Relaxed structures: BeCd4Te5

In BeCd4Te5, a fraction x of the Cd atoms was replaced by Hg. Every composition used one cell of 10 atoms with 4 of these sites, and the atoms and the lattice relaxed.

BeCd4Te5 (I-4), relaxed in mBEEF (VASP):
{"group": "I-4", "cell": {"a": 10.051, "c": 6.385}, "sites": [["Be", "2a", 0, 0, 0], ["Cd", "8g", 0.1025, 0.2917, 0.5007], ["Te", "2d", 0, 0.5, 0.75], ["Te", "8g", 0.0872, 0.8178, 0.2195]]}

BeCd3HgTe5 (P1), relaxed in PBEsol (our DFT code):
10
Lattice="-4.9764 4.9792 3.1621 4.9762 -4.9786 3.161 4.9661 4.9683 -3.1612" pbc="T T T"
Te 3.15 5.841 -1.773
Be 0 0 0.002
Cd 5.99 2.067 0.001
Cd 2.072 3.954 0.006
Te 1.816 -0.881 1.383
Te 0.002 4.975 1.583
Te 4.103 3.154 1.769
Hg 2.886 1.013 3.164
Cd -1.019 2.904 3.155
Te 0.859 1.824 4.94

BeCd3HgTe5 (P1), relaxed in HSE06 (our DFT code):
10
Lattice="-5.0248 5.0293 3.192 5.0248 -5.0289 3.1913 5.013 5.017 -3.1913" pbc="T T T"
Te 3.185 5.896 -1.79
Be 0.001 -0.001 0.003
Cd 6.048 2.084 0.002
Cd 2.089 3.989 0.005
Te 1.83 -0.883 1.4
Te -0.002 5.026 1.594
Te 4.142 3.187 1.79
Hg 2.916 1.025 3.193
Cd -1.031 2.936 3.185
Te 0.869 1.833 4.983

BeCd2Hg2Te5 (P1), relaxed in PBEsol (our DFT code):
10
Lattice="-4.9732 4.9725 3.1614 4.9742 -4.9726 3.1632 4.9775 4.9769 -3.1617" pbc="T T T"
Be 4.977 4.976 -3.161
Te 3.155 5.846 -1.784
Cd 5.992 2.079 -0.009
Hg 2.084 3.962 0.006
Te 1.815 -0.865 1.392
Te -0.004 4.981 1.581
Te 4.115 3.154 1.782
Cd 2.898 1.021 3.164
Hg -1.013 2.89 3.16
Te 0.875 1.814 4.939

BeCd2Hg2Te5 (P1), relaxed in mBEEF (VASP):
10
Lattice="-5.0111 5.0102 3.1816 5.0116 -5.0106 3.183 5.0155 5.015 -3.1822" pbc="T T T"
Te 3.185 5.886 -1.767
Be -0.003 0.007 0.001
Cd 6.044 2.086 -0.013
Hg 2.094 3.988 0.01
Te 1.835 -0.876 1.386
Te 0.001 4.997 1.59
Te 4.137 3.193 1.782
Cd 2.922 1.031 3.187
Hg -1.021 2.914 3.175
Te 0.87 1.845 4.969

BeCd2Hg2Te5 (P1), relaxed in HSE06 (our DFT code):
10
Lattice="-5.0192 5.0185 3.1897 5.0201 -5.0186 3.1912 5.0229 5.0223 -3.1899" pbc="T T T"
Te 3.19 5.898 -1.791
Be -0.001 0.001 0.001
Cd 6.05 2.093 -0.007
Hg 2.099 3.997 0.005
Te 1.829 -0.874 1.4
Te -0.004 5.021 1.595
Te 4.15 3.191 1.793
Cd 2.928 1.032 3.19
Hg -1.023 2.919 3.191
Te 0.879 1.83 4.982

BeCdHg3Te5 (P1), relaxed in PBEsol (our DFT code):
10
Lattice="-4.9829 4.9873 3.1636 4.9834 -4.9867 3.1636 4.9685 4.9723 -3.1628" pbc="T T T"
Be 4.967 4.972 -3.162
Te 3.146 5.847 -1.788
Cd 5.991 2.072 -0.005
Hg 2.083 3.965 0.013
Te 1.814 -0.876 1.382
Te -0.006 4.986 1.583
Te 4.113 3.149 1.78
Hg 2.884 1.008 3.171
Hg -1.017 2.897 3.158
Te 0.863 1.824 4.946

BeCdHg3Te5 (P1), relaxed in HSE06 (our DFT code):
10
Lattice="-5.0254 5.0312 3.19 5.0258 -5.0305 3.1897 5.01 5.0151 -3.1889" pbc="T T T"
Te 3.179 5.896 -1.794
Be -0.001 0.001 0.002
Cd 6.042 2.084 -0.003
Hg 2.096 3.997 0.01
Te 1.829 -0.882 1.395
Te -0.009 5.026 1.592
Te 4.142 3.183 1.794
Hg 2.911 1.018 3.193
Hg -1.024 2.928 3.187
Te 0.871 1.835 4.983

BeHg4Te5 (I-4), relaxed in mBEEF (VASP):
{"group": "I-4", "cell": {"a": 10.0, "c": 6.344}, "sites": [["Be", "2a", 0, 0, 0], ["Hg", "8g", 0.1017, 0.2909, 0.5026], ["Te", "2d", 0, 0.5, 0.75], ["Te", "8g", 0.0873, 0.8163, 0.2198]]}
